Relaxed surfaces of Te3PtBi4 (R-3m)

Miller indices refer to the conventional cell with roughly a = 4.3 Å, c = 45.8 Å. A slab's termination, or an adsorbate's site, needn't be the most stable one. Unless it was free, the lattice is the bulk crystal's, which may come from another functional.

A (0001) slab (4 Bi, 1 Pt and 3 Te atoms), relaxed in r2SCAN+D4 with the first 3 atoms held:
8
Lattice="4.3456 0 0 -2.1728 3.7634 0 0 0 27.2598" pbc="T T F"
Te 0 0 12.359
Bi 2.173 1.254 14.118
Te 0 2.509 16.194
Bi 0 0 7.233
Pt 2.173 1.254 8.423
Bi 0 2.509 9.63
Bi 0 0 18.274
Te 2.173 1.254 20.005

A (01-18) slab (16 Bi, 4 Pt and 12 Te atoms), relaxed in r2SCAN+D4:
32
Lattice="4.3456 0 0 0 18.4778 0 0 0 24.7355" pbc="T T F"
Te 2.173 9.039 7.35
Bi 0 1.936 7.539
Te 2.173 4.332 7.502
Bi 0 7.055 7.543
Te 2.173 18.27 7.716
Bi 0 15.194 7.876
Pt 2.173 13.604 8.131
Bi 0 11.881 8.157
Bi 2.173 4.581 10.437
Te 0 6.796 10.495
Te 0 2.181 10.602
Bi 2.173 13.09 10.797
Te 0 16.054 10.829
Bi 2.173 18.197 10.76
Pt 0 11.414 10.899
Bi 2.173 9.684 11.093
Bi 0 11.001 13.643
Pt 2.173 9.271 13.836
Te 2.173 4.632 13.907
Bi 0 7.596 13.939
Bi 0 2.489 13.975
Te 2.173 0.027 14.134
Te 2.173 13.889 14.24
Bi 0 16.104 14.298
Pt 0 7.081 16.604
Bi 2.173 8.805 16.579
Bi 2.173 5.491 16.859
Te 0 2.415 17.02
Bi 2.173 0.272 17.197
Bi 2.173 13.63 17.192
Te 0 16.354 17.234
Te 0 11.646 17.385

A (21-34) slab (32 Bi, 8 Pt and 24 Te atoms), relaxed in r2SCAN+D4:
64
Lattice="11.4974 0 0 -1.6425 15.6304 0 0 0 27.1568" pbc="T T F"
Te 3.275 3.684 7.365
Bi 5.529 1.875 8.041
Bi -0.591 8.957 8.474
Te 6.633 15.464 8.481
Te 10.603 3.741 8.647
Pt 1.693 7.635 9.022
Bi 4.232 6.689 9.127
Bi 1.555 2.256 9.204
Bi 9.12 13.17 9.302
Bi 6.583 8.763 9.528
Te 4.118 0.041 9.795
Te 0.139 11.682 9.851
Te 6.583 3.74 10.083
Pt 9.077 7.927 10.158
Bi 9.096 1.964 10.467
Bi 5.094 13.906 10.523
Bi -0.105 6.523 10.704
Bi 2.507 9.118 11.098
Te 7.425 11.961 11.28
Te -1.618 15.517 11.274
Te 2.376 3.868 11.587
Pt 4.915 7.85 11.579
Bi 7.397 6.707 11.991
Bi 4.869 2.195 12.151
Bi 0.881 13.508 12.2
Bi 9.946 9.322 12.383
Te 7.387 0.132 12.809
Te 3.412 12.049 12.773
Te 9.786 4.009 12.945
Pt 0.804 7.948 12.937
Bi 3.255 6.751 13.462
Bi 0.673 2.158 13.559
Bi 8.361 13.99 13.597
Bi 5.779 9.397 13.695
Pt 8.229 8.2 14.219
Te -0.753 12.139 14.212
Te 3.289 0.385 14.347
Te 5.621 4.099 14.384
Bi 10.585 6.826 14.774
Bi 8.152 2.641 14.957
Bi 4.165 13.953 15.005
Bi 1.636 9.441 15.166
Pt 4.118 8.299 15.578
Te 6.658 12.28 15.57
Te 10.652 0.631 15.882
Te 1.609 4.187 15.877
Bi 6.527 7.03 16.058
Bi 9.138 9.625 16.452
Bi 3.94 2.242 16.634
Bi -0.062 14.184 16.689
Pt -0.043 8.221 16.998
Te 2.451 12.408 17.074
Te 8.895 4.466 17.305
Te 6.559 0.477 17.362
Bi 2.45 7.385 17.629
Bi -0.086 2.979 17.855
Bi 4.802 9.459 18.03
Bi 7.479 13.892 17.953
Pt 7.341 8.513 18.135
Te 9.928 12.407 18.509
Te 2.401 0.684 18.676
Bi 9.624 7.191 18.683
Bi 3.504 14.273 19.116
Te 5.758 12.464 19.792

A (21-34) slab (48 Bi, 12 Pt and 36 Te atoms), relaxed in r2SCAN+D4:
96
Lattice="11.4974 0 0 -1.6425 15.6304 0 0 0 32.8045" pbc="T T F"
Te 3.258 3.693 7.255
Bi 5.532 1.934 7.978
Te 6.604 15.486 8.403
Bi -0.711 9.003 8.482
Te 10.581 3.788 8.576
Pt 1.61 7.691 9.042
Bi 1.536 2.35 9.143
Bi 9.068 13.163 9.23
Bi 4.095 6.594 9.321
Bi 6.476 8.633 9.527
Te 4.102 0.094 9.736
Te 0.077 11.705 9.726
Te 6.575 3.8 10.036
Pt 9.013 7.926 10.198
Bi 9.095 2.005 10.42
Bi 5.064 13.972 10.452
Bi -0.134 6.57 10.763
Bi 2.493 9.141 11.126
Te 7.372 11.931 11.228
Te -1.63 15.576 11.208
Te 2.424 3.991 11.511
Pt 4.88 7.861 11.702
Bi 4.868 2.217 12.044
Bi 7.383 6.74 12.086
Bi 0.851 13.529 12.141
Bi 9.869 9.302 12.414
Te 7.372 0.165 12.705
Te 3.374 12.087 12.714
Te 9.788 4.021 12.896
Pt 0.773 8.038 12.968
Bi 0.705 2.268 13.415
Bi 8.291 13.936 13.444
Bi 3.199 6.839 13.597
Bi 5.745 9.432 13.781
Te 3.27 0.35 14.167
Te -0.788 12.211 14.228
Te 5.698 4.173 14.306
Pt 8.187 8.226 14.324
Bi 10.604 6.964 14.883
Bi 8.207 2.56 14.995
Bi 4.116 14.01 14.963
Bi 1.68 9.57 15.123
Te 6.638 12.371 15.582
Te 10.677 0.533 15.668
Te 1.59 4.278 15.71
Pt 4.093 8.371 15.759
Bi 4.045 2.593 16.314
Bi 6.526 7.167 16.287
Bi 9.078 9.671 16.518
Bi 0.062 14.246 16.49
Pt 0.014 8.467 17.046
Te 6.569 0.676 17.136
Te 2.517 12.56 17.094
Te 8.966 4.467 17.222
Bi 2.426 7.269 17.681
Bi -0.01 2.829 17.841
Bi 7.397 14.279 17.81
Bi 4.999 9.874 17.921
Pt 7.417 8.613 18.481
Te 9.905 12.666 18.499
Te 2.479 0.859 18.637
Te 4.894 4.628 18.577
Bi 9.858 7.407 19.023
Bi 0.907 9.999 19.208
Bi 7.312 2.903 19.36
Bi 3.402 14.571 19.39
Pt 3.333 8.801 19.836
Te 5.816 12.817 19.909
Te 9.875 1.043 20.1
Te 0.733 4.752 20.091
Bi 5.735 7.537 20.391
Bi 3.256 3.31 20.664
Bi 8.22 10.099 20.718
Bi -0.762 14.621 20.761
Pt -0.774 8.978 21.103
Te 1.682 12.848 21.293
Te 5.736 1.262 21.596
Te 8.231 4.907 21.577
Bi 1.613 7.698 21.678
Bi 4.24 10.268 22.042
Bi 10.539 2.867 22.353
Bi 6.509 14.834 22.385
Pt 6.59 8.913 22.606
Te 9.029 13.039 22.768
Te 1.647 1.114 23.068
Te 4.029 5.134 23.079
Bi 9.128 8.206 23.278
Bi 0.011 10.244 23.484
Bi 6.536 3.675 23.575
Bi 2.571 14.489 23.662
Pt 2.496 9.148 23.762
Te 5.023 13.051 24.228
Bi 4.817 7.836 24.322
Te 8.999 1.352 24.401
Bi -1.426 14.905 24.827
Te 0.848 13.146 25.55

A (0 1 -1 20) slab (24 Bi, 6 Pt and 18 Te atoms), relaxed in r2SCAN+D4:
48
Lattice="4.3456 0 0 0 29.499 0 0 0 28.2419" pbc="T T F"
Te 0 6.178 7.201
Bi 2.173 8.212 8.024
Te 0 10.37 8.963
Bi 2.173 23.259 9.121
Te 2.173 2.863 9.232
Pt 0 24.831 9.776
Bi 0 4.858 9.875
Bi 2.173 12.817 10.141
Bi 2.173 26.383 10.174
Te 0 14.715 10.801
Te 2.173 7.176 10.9
Bi 0 20.01 10.896
Te 0 29.228 11.339
Pt 2.173 21.654 11.412
Bi 0 9.374 11.794
Bi 0 23.233 11.98
Bi 2.173 1.738 12.133
Te 2.173 11.378 12.722
Bi 2.173 16.946 12.653
Te 0 3.955 13.097
Pt 0 18.565 13.246
Te 2.173 25.95 13.251
Bi 2.173 20.19 13.778
Bi 2.173 6.161 14.139
Bi 0 27.921 14.103
Bi 0 13.892 14.464
Te 0 8.132 14.99
Pt 2.173 15.517 14.996
Te 2.173 0.629 15.145
Te 0 22.705 15.52
Bi 0 17.136 15.589
Bi 0 2.845 16.109
Bi 2.173 10.85 16.262
Bi 2.173 24.709 16.448
Pt 0 12.429 16.83
Te 2.173 4.855 16.903
Bi 2.173 14.073 17.346
Te 0 26.907 17.342
Te 2.173 19.368 17.441
Bi 0 7.7 18.067
Bi 0 21.266 18.1
Bi 2.173 29.225 18.367
Pt 2.173 9.251 18.466
Te 0 1.721 19.01
Bi 0 10.824 19.121
Te 2.173 23.712 19.279
Bi 0 25.87 20.218
Te 2.173 27.905 21.041

A (1 1 -2 12) slab (24 Bi, 6 Pt and 18 Te atoms), relaxed in r2SCAN+D4:
48
Lattice="7.5268 0 0 2.5089 17.7834 0 0 0 25.7002" pbc="T T F"
Bi 7.401 15.632 7.334
Bi 3.789 2.726 7.777
Te 6.412 12.922 7.76
Te 4.964 17.019 8.005
Te 7.637 7.917 8.228
Pt 1.298 3.562 8.518
Bi 6.22 4.513 8.707
Bi 3.872 14.375 8.926
Bi 5.264 9.375 9.082
Bi 7.437 1.472 9.479
Te 2.524 11.433 9.871
Te 8.773 15.847 9.934
Te 3.88 6.942 10.091
Pt 4.994 2.561 10.293
Bi 7.571 13.12 10.736
Bi 1.389 8.475 10.773
Bi 2.564 3.666 10.877
Bi 3.704 0.362 11.335
Te 4.944 14.675 11.642
Te 6.26 10.326 11.7
Pt 1.212 1.496 11.913
Te 7.623 6.008 12.134
Bi 3.621 12.113 12.642
Bi 6.315 2.586 12.651
Bi 2.466 17.052 13.049
Bi 5.16 7.525 13.058
Te 8.685 13.63 13.567
Pt 5.06 0.359 13.787
Te 2.522 9.312 14.001
Te 3.838 4.963 14.058
Bi 2.568 1.492 14.365
Bi 6.217 15.973 14.823
Bi 7.393 11.163 14.927
Bi 1.21 6.518 14.964
Pt 3.787 17.077 15.407
Te 4.901 12.696 15.609
Te 7.535 3.791 15.766
Te 6.257 8.205 15.829
Bi 6.363 0.382 16.222
Bi 3.518 10.263 16.619
Bi 4.909 5.263 16.774
Bi 2.562 15.126 16.993
Pt 7.483 16.076 17.182
Te 8.671 11.721 17.472
Te 3.817 2.619 17.695
Te 2.369 6.716 17.94
Bi 4.992 16.912 17.923
Bi 1.381 4.006 18.367

A (1 1 -2 12) slab (36 Bi, 9 Pt and 27 Te atoms), relaxed in r2SCAN+D4:
72
Lattice="7.5268 0 0 2.5089 17.7834 0 0 0 31.3871" pbc="T T F"
Bi 7.429 15.732 7.432
Bi 3.844 2.764 7.807
Te 6.421 13.026 7.8
Te 7.592 7.959 8.091
Te 4.983 17.097 8.094
Pt 1.335 3.56 8.517
Bi 6.297 4.536 8.78
Bi 5.219 9.355 8.892
Bi 3.888 14.447 9.032
Bi 7.527 1.481 9.605
Te 2.501 11.48 9.808
Te 3.825 6.948 9.948
Te 8.778 15.886 10.054
Pt 5.052 2.55 10.312
Bi 1.334 8.535 10.704
Bi 7.576 13.142 10.747
Bi 2.591 3.615 10.892
Bi 3.771 0.378 11.438
Te 6.226 10.297 11.6
Te 4.978 14.703 11.744
Pt 1.276 1.474 12.047
Te 7.58 5.971 11.96
Bi 3.643 12.06 12.617
Bi 6.325 2.546 12.725
Bi 5.046 7.453 12.799
Bi 2.485 17.102 13.236
Te 8.743 13.637 13.596
Te 2.506 9.261 13.722
Pt 5.041 0.372 13.919
Te 3.826 4.923 13.975
Bi 2.559 1.48 14.512
Bi 7.467 11.095 14.655
Bi 1.257 6.424 14.755
Bi 6.209 16.015 15.019
Te 4.981 12.585 15.504
Te 6.272 8.226 15.694
Pt 3.763 17.118 15.694
Te 7.564 3.867 15.883
Bi 6.336 0.438 16.368
Bi 3.761 10.028 16.632
Bi 5.078 5.357 16.732
Bi 2.459 14.972 16.875
Te 8.719 11.529 17.412
Pt 7.504 16.08 17.468
Te 2.512 7.191 17.665
Te 3.802 2.816 17.791
Bi 5.042 17.134 18.151
Bi 7.499 8.999 18.588
Bi 6.22 13.907 18.662
Bi 1.375 4.393 18.77
Pt 3.742 14.979 19.34
Te 4.964 10.482 19.427
Te 7.566 1.75 19.643
Te 6.318 6.155 19.787
Bi 8.774 16.074 19.949
Bi 2.427 12.837 20.495
Bi 4.969 3.31 20.64
Bi 3.684 7.918 20.683
Pt 7.492 13.903 21.075
Te 3.766 0.567 21.333
Te 8.72 9.505 21.439
Te 2.517 4.972 21.579
Bi 5.018 14.972 21.782
Bi 1.13 2.005 22.355
Bi 7.325 7.097 22.495
Bi 6.247 11.917 22.607
Pt 3.683 12.893 22.87
Te 4.953 8.494 23.296
Te 2.544 17.139 23.293
Te 6.123 3.426 23.587
Bi 8.701 13.688 23.58
Bi 5.116 0.721 23.955

A (12-38) slab (32 Bi, 8 Pt and 24 Te atoms), relaxed in r2SCAN+D4:
64
Lattice="11.4974 0 0 3.285 15.9719 0 0 0 24.4801" pbc="T T F"
Te 9.071 13.777 7.285
Te 0.773 1.739 7.368
Te 2.538 9.743 7.404
Bi 11.584 11.376 7.355
Bi 6.376 15.797 7.534
Bi 10.07 4.802 7.58
Bi 5.202 7.088 7.71
Pt 7.553 5.755 7.833
Te 8.134 1.361 8.578
Te 4.965 13.487 8.631
Bi 12.417 6.629 8.672
Bi 7.592 11.583 8.657
Bi 13.873 15.761 8.66
Te 9.921 9.511 8.768
Pt 3.394 5.489 8.926
Bi 5.779 4.07 9.005
Bi 9.954 15.109 9.887
Te 12.317 12.881 9.981
Te 4.087 0.863 10.106
Te 5.844 9.054 10.09
Bi 3.296 10.597 10.062
Bi 1.676 3.748 10.232
Pt 10.723 5.051 10.265
Bi 8.314 6.352 10.327
Te 8.194 12.553 11.425
Te 11.395 0.474 11.454
Bi 4.139 5.942 11.513
Bi 5.684 14.643 11.514
Bi 9.049 3.303 11.624
Pt 6.578 4.632 11.593
Te 13.162 8.609 11.578
Bi 10.839 10.585 11.61
Te 7.369 0.268 12.902
Pt 2.456 4.246 12.887
Bi 11.482 5.575 12.856
Bi 12.977 14.265 12.87
Bi 4.895 2.936 12.967
Te 9.136 8.404 13.026
Bi 6.635 10.206 12.966
Te 4.124 12.297 13.055
Bi 0.72 2.526 14.153
Pt 9.808 3.827 14.215
Bi 7.358 5.13 14.248
Te 4.947 8.015 14.374
Bi 9.023 14.253 14.418
Te 6.475 15.795 14.39
Te 11.499 11.969 14.499
Bi 2.365 9.74 14.593
Bi 3.254 4.808 15.475
Pt 5.639 3.388 15.554
Te 13.895 15.339 15.712
Bi 8.114 2.249 15.808
Bi 9.943 9.089 15.82
Te 7.354 11.363 15.849
Bi 4.727 13.267 15.823
Te 12.397 7.517 15.902
Pt 1.48 3.122 16.647
Bi 3.832 1.79 16.77
Bi 10.461 4.076 16.9
Bi 5.942 9.052 16.946
Te 8.261 7.139 17.112
Bi 12.232 13.473 17.125
Te 9.78 15.107 17.076
Te 3.248 11.073 17.195

A (0 1 -1 35) slab (36 Bi, 9 Pt and 27 Te atoms), relaxed in r2SCAN+D4 with the first 41 atoms held:
72
Lattice="4.3456 0 0 2.1728 46.567 0 0 0 30.0518" pbc="T T F"
Pt 2.173 25.496 11.891
Te 2.173 36.265 12.245
Bi 2.173 41.582 12.233
Bi 2.173 20.362 12.425
Te 4.346 0.438 12.518
Bi 4.346 27.081 12.611
Bi 4.346 5.861 12.804
Te 4.346 11.178 12.791
Pt 4.346 21.947 13.145
Te 4.346 32.716 13.499
Bi 4.346 38.034 13.486
Bi 4.346 16.814 13.679
Te 4.346 43.457 13.772
Bi 2.173 23.532 13.865
Te 2.173 7.63 14.045
Bi 2.173 2.312 14.058
Pt 2.173 18.399 14.399
Bi 2.173 34.485 14.74
Te 2.173 29.168 14.753
Bi 2.173 13.266 14.933
Te 2.173 39.908 15.026
Bi 4.346 19.984 15.119
Te 4.346 4.081 15.299
Bi 2.173 45.331 15.312
Pt 4.346 14.851 15.653
Te 4.346 25.62 16.007
Bi 4.346 30.937 15.994
Bi 4.346 9.717 16.187
Te 4.346 36.36 16.28
Bi 2.173 16.435 16.373
Te 2.173 0.533 16.552
Bi 4.346 41.783 16.565
Pt 2.173 11.302 16.907
Bi 2.173 27.389 17.248
Te 2.173 22.071 17.261
Bi 2.173 6.169 17.441
Te 2.173 32.811 17.534
Bi 4.346 12.887 17.627
Bi 2.173 38.234 17.819
Te 2.173 43.552 17.806
Pt 4.346 7.754 18.161
Te 4.346 3.957 7.334
Te 2.173 0.291 8.462
Bi 2.173 5.686 8.744
Bi 4.346 2.074 9.608
Te 2.173 43.369 9.774
Bi 2.173 27.546 9.945
Te 4.346 7.523 10.106
Pt 4.346 29.061 10.817
Te 4.346 39.821 11.023
Bi 4.346 45.137 10.982
Te 2.173 3.976 11.231
Bi 4.346 23.913 11.2
Bi 2.173 30.44 11.572
Bi 2.173 9.494 11.728
Bi 4.346 23.761 18.313
Bi 4.346 2.843 18.517
Te 4.346 29.233 18.844
Bi 2.173 9.33 18.857
Te 4.346 40 19.028
Bi 4.346 34.691 19.071
Pt 2.173 4.275 19.459
Bi 4.346 46.006 19.656
Te 2.173 25.705 19.975
Bi 4.346 5.832 20.185
Te 2.173 36.449 20.287
Pt 4.346 0.866 20.352
Bi 2.173 31.169 20.442
Bi 4.346 27.525 21.324
Bi 2.173 2.241 21.373
Te 4.346 32.951 21.584
Te 2.173 29.285 22.714

A (11-29) slab (48 Bi, 12 Pt and 36 Te atoms), relaxed in r2SCAN+D4 with the first 34 atoms held:
96
Lattice="15.0536 0 0 -1.2545 16.8286 0 0 0 26.4791" pbc="T T F"
Te 6.272 15.145 11.236
Te 13.799 15.145 11.236
Bi 3.763 5.198 11.77
Bi 11.29 5.198 11.77
Te 0 10.768 11.754
Te 7.527 10.768 11.754
Bi 5.018 0.231 12.041
Bi 12.545 0.231 12.041
Pt 1.254 6.31 12.238
Pt 8.781 6.31 12.238
Bi 5.018 12.39 12.435
Bi 12.545 12.39 12.435
Te 2.509 1.853 12.722
Te 10.036 1.853 12.722
Bi 6.272 7.423 12.705
Bi 13.799 7.423 12.705
Te 2.509 14.304 13.24
Te 10.036 14.304 13.24
Bi 0 4.356 13.774
Bi 7.527 4.356 13.774
Te 3.763 9.926 13.757
Te 11.29 9.926 13.757
Bi 0 16.218 14.044
Bi 7.527 16.218 14.044
Pt 5.018 5.469 14.241
Pt 12.545 5.469 14.241
Bi 1.254 11.548 14.439
Bi 8.781 11.548 14.439
Te 6.272 1.011 14.725
Te 13.799 1.011 14.725
Bi 2.509 6.581 14.709
Bi 10.036 6.581 14.709
Te 6.272 13.462 15.243
Te 13.799 13.462 15.243
Te 0.031 0.165 7.22
Te 0.058 12.661 7.734
Bi 3.803 7.391 7.838
Bi 11.341 7.363 7.844
Te 7.611 12.475 7.77
Bi 12.587 1.862 8.142
Bi 4.957 2.146 8.282
Pt 1.254 8.092 8.523
Pt 8.807 8.1 8.508
Bi 5.245 13.939 8.501
Bi 12.885 14.448 8.463
Te 2.52 3.623 8.693
Te 10.03 3.639 8.734
Bi 6.279 9.128 8.734
Bi 13.779 9.144 8.746
Te 2.673 16.348 9.058
Te 10.039 16.265 9.112
Te 3.809 11.635 9.646
Bi 1.328 1.127 9.831
Bi -0.018 6.077 9.779
Bi 7.537 6.086 9.768
Te 11.364 11.669 9.758
Bi 8.893 1.341 9.992
Pt 5.007 7.152 10.306
Pt 12.541 7.158 10.318
Bi 1.263 13.168 10.319
Bi 8.842 13.116 10.366
Te 13.813 2.689 10.689
Te 6.253 2.781 10.855
Bi 2.56 8.328 10.86
Bi 10.106 8.366 10.858
Bi 3.694 3.412 15.621
Bi 11.239 3.451 15.619
Te 7.546 8.998 15.625
Te -0.014 9.09 15.79
Bi 3.702 15.491 16.113
Pt 1.258 4.62 16.161
Pt 8.792 4.627 16.173
Bi 11.282 15.439 16.16
Bi 4.906 10.438 16.487
Bi 12.471 10.652 16.648
Te 2.435 0.11 16.721
Bi 6.262 5.693 16.711
Bi 13.818 5.702 16.7
Te 9.991 0.144 16.833
Te 2.505 12.343 17.368
Te 9.871 12.259 17.421
Bi 0.02 2.635 17.733
Bi 7.52 2.651 17.745
Te 3.769 8.14 17.745
Te 11.279 8.156 17.786
Pt 4.992 3.679 17.971
Pt 12.545 3.687 17.956
Bi -0.341 14.16 18.016
Bi 7.3 14.668 17.978
Bi 8.842 9.633 18.198
Bi 1.212 9.917 18.337
Bi 2.458 4.416 18.635
Bi 9.996 4.388 18.641
Te 12.486 15.946 18.745
Te 4.933 16.133 18.71
Te 13.768 11.614 19.259
